Relaxed surfaces of HoWO4Cl (C2/m)

Miller indices refer to the conventional cell with roughly a = 10.4 Å, b = 7.3 Å, c = 7.0 Å, beta = 107.8°. A slab's termination, or an adsorbate's site, needn't be the most stable one. Unless it was free, the lattice is the bulk crystal's, which may come from another functional.

A (001) slab (4 Cl, 4 Ho, 16 O and 4 W atoms), relaxed in r2SCAN:
28
Lattice="6.255 0 0 -2.1001 5.8919 0 0 0 31.4064" pbc="T T F"
Cl -1.187 5.248 8.203
Ho 5.866 0.274 10.081
O 4.08 1.534 10.145
O 1.18 1.811 10.456
O 2.846 4.173 10.456
W 2.76 2.464 10.916
O -2.041 5.85 12.243
O 2.954 2.328 12.674
W 6.158 0.069 13.991
Cl 0.775 3.864 14.162
O 4.756 1.057 14.407
O 1.399 0.704 14.733
O 3.962 4.338 14.733
Ho 2.95 2.331 14.915
Ho -0.395 4.689 16.492
O 3.256 0.425 16.673
O 4.848 2.683 16.673
O 6.154 0.071 16.999
Cl 1.78 3.156 17.244
W 4.753 1.059 17.416
O -0.399 4.692 18.733
O 4.596 1.17 19.163
W -0.205 4.556 20.49
O -0.29 2.847 20.95
O 1.375 5.21 20.95
Ho 5.044 0.854 21.325
O -1.525 5.486 21.261
Cl 3.742 1.772 23.204

A (001) slab (4 Cl, 4 Ho, 16 O and 4 W atoms), relaxed in r2SCAN:
28
Lattice="6.255 0 0 -2.1001 5.8919 0 0 0 28.8197" pbc="T T F"
O 4.547 1.205 7.781
W 4.414 1.299 9.47
Cl -0.787 4.966 9.575
O 2.976 2.312 9.869
O -0.258 1.883 10.177
O 2.295 5.502 10.177
Ho 1.253 3.528 10.597
Ho 6.251 0.003 11.82
O 1.535 1.647 12.233
O 3.119 3.893 12.233
O 4.446 1.276 12.39
Cl 0.019 4.397 12.758
W 3.076 2.242 12.94
O 6.192 0.045 14.128
O 3.03 2.274 14.692
W 6.145 0.077 15.879
Cl 0.847 3.814 16.061
O 4.775 1.044 16.429
O 1.432 0.672 16.587
O 4.003 4.318 16.587
Ho 2.971 2.316 17
Ho -0.386 4.683 18.222
O 3.224 0.436 18.642
O 4.827 2.709 18.642
O 6.245 0.007 18.951
Cl 1.654 3.245 19.245
W 4.808 1.02 19.35
O 4.675 1.115 21.039

A (20-1) slab (6 Cl, 6 Ho, 24 O and 6 W atoms), relaxed in r2SCAN:
42
Lattice="7.2096 0 0 -3.6048 7.1817 0 0 0 27.683" pbc="T T F"
Cl 3.605 6.216 7.963
O 0 6.681 8.008
O 2.137 1.877 8.061
O 5.073 1.877 8.061
Ho 0 1.645 8.202
O 0 3.837 8.389
W 3.605 1.954 9.071
W 0 5.426 9.195
O 3.605 3.584 9.754
O -1.393 5.618 10.331
O 1.393 5.618 10.331
O 3.605 0.852 10.475
Cl 0 1.204 10.662
Ho 3.605 5.576 10.755
Ho 0 6.581 12.259
O 3.605 4.211 12.508
Cl 0 3.916 12.658
O -2.221 6.641 12.723
O 2.221 6.641 12.723
O 3.605 1.434 13.258
W 3.605 6.948 13.815
W 3.605 3.08 13.868
O 0 1.412 14.425
O 2.221 3.387 14.96
O 4.989 3.387 14.96
Cl 0 6.112 15.025
O 3.605 5.817 15.175
Ho 0 3.447 15.424
Ho 3.605 4.452 16.928
Cl 3.605 1.642 17.021
O 0 1.995 17.208
O -1.393 4.41 17.352
O 1.393 4.41 17.352
O 3.605 6.444 17.929
W 0 4.603 18.488
W 0 0.892 18.612
O 0 6.191 19.294
Ho 3.605 1.202 19.481
O 1.468 0.969 19.622
O 5.741 0.969 19.622
O 0 3.347 19.675
Cl 3.605 3.812 19.72

A (110) slab (4 Cl, 4 Ho, 16 O and 4 W atoms), relaxed in r2SCAN:
28
Lattice="6.255 0 0 -1.6889 6.6122 0 0 0 26.8203" pbc="T T F"
Cl 0.193 5.533 7.141
O 3.29 6.577 8.283
Ho 4.931 5.028 9.002
O 5.042 2.785 9.079
W 4.928 1.09 9.624
O 3.13 4.589 10.286
O 0.186 0.493 10.43
O 3.478 0.815 10.626
O 0.255 4.984 10.567
W 1.757 4.413 11.361
O 1.673 2.726 11.835
Ho 1.715 0.502 12.095
O 1.865 5.53 12.76
Cl -1.192 5.073 13.349
Cl 5.758 1.54 13.471
O 2.701 1.083 14.061
Ho 2.851 6.11 14.726
O 2.893 3.886 14.985
W 2.809 2.199 15.459
O 1.088 5.797 16.194
O 4.311 1.628 16.253
O 4.381 6.119 16.391
O 1.436 2.024 16.534
W -0.362 5.522 17.197
O -0.475 3.827 17.742
Ho -0.365 1.585 17.819
O 1.276 0.035 18.537
Cl 4.373 1.079 19.679

A (010) slab (6 Cl, 6 Ho, 24 O and 6 W atoms), relaxed in r2SCAN:
42
Lattice="6.8245 0 0 3.0959 9.7437 0 0 0 25.3085" pbc="T T F"
O 6.509 1.919 7.755
O 3.412 7.825 7.755
O 3.763 2.047 8.828
O 6.158 7.697 8.828
Cl 6.801 4.812 8.894
Cl 3.12 4.932 8.894
W 5.406 1.391 9.021
W 4.514 8.353 9.021
O 1.524 0.382 9.088
Ho 1.582 2.644 9.1
Ho 8.338 7.1 9.1
O 8.397 9.362 9.088
O 6.328 2.021 10.446
O 3.592 7.722 10.446
O 1.977 2.903 11.263
O 7.943 6.841 11.263
Cl 1.636 0.108 12.654
Ho 6.702 2.155 12.654
O 4.548 2.916 12.654
W 2.916 3.545 12.654
O 6.941 4.433 12.654
O 2.98 5.311 12.654
W 7.004 6.199 12.654
O 5.373 6.828 12.654
Ho 3.218 7.588 12.654
Cl 8.284 9.635 12.654
O 1.977 2.903 14.045
O 7.943 6.841 14.045
O 6.328 2.021 14.863
O 3.592 7.722 14.863
O 1.524 0.382 16.221
Ho 1.582 2.644 16.208
Ho 8.338 7.1 16.208
O 8.397 9.362 16.221
W 5.406 1.391 16.288
W 4.514 8.353 16.288
Cl 6.801 4.812 16.414
Cl 3.12 4.932 16.414
O 3.763 2.047 16.481
O 6.158 7.697 16.481
O 6.509 1.919 17.554
O 3.412 7.825 17.554
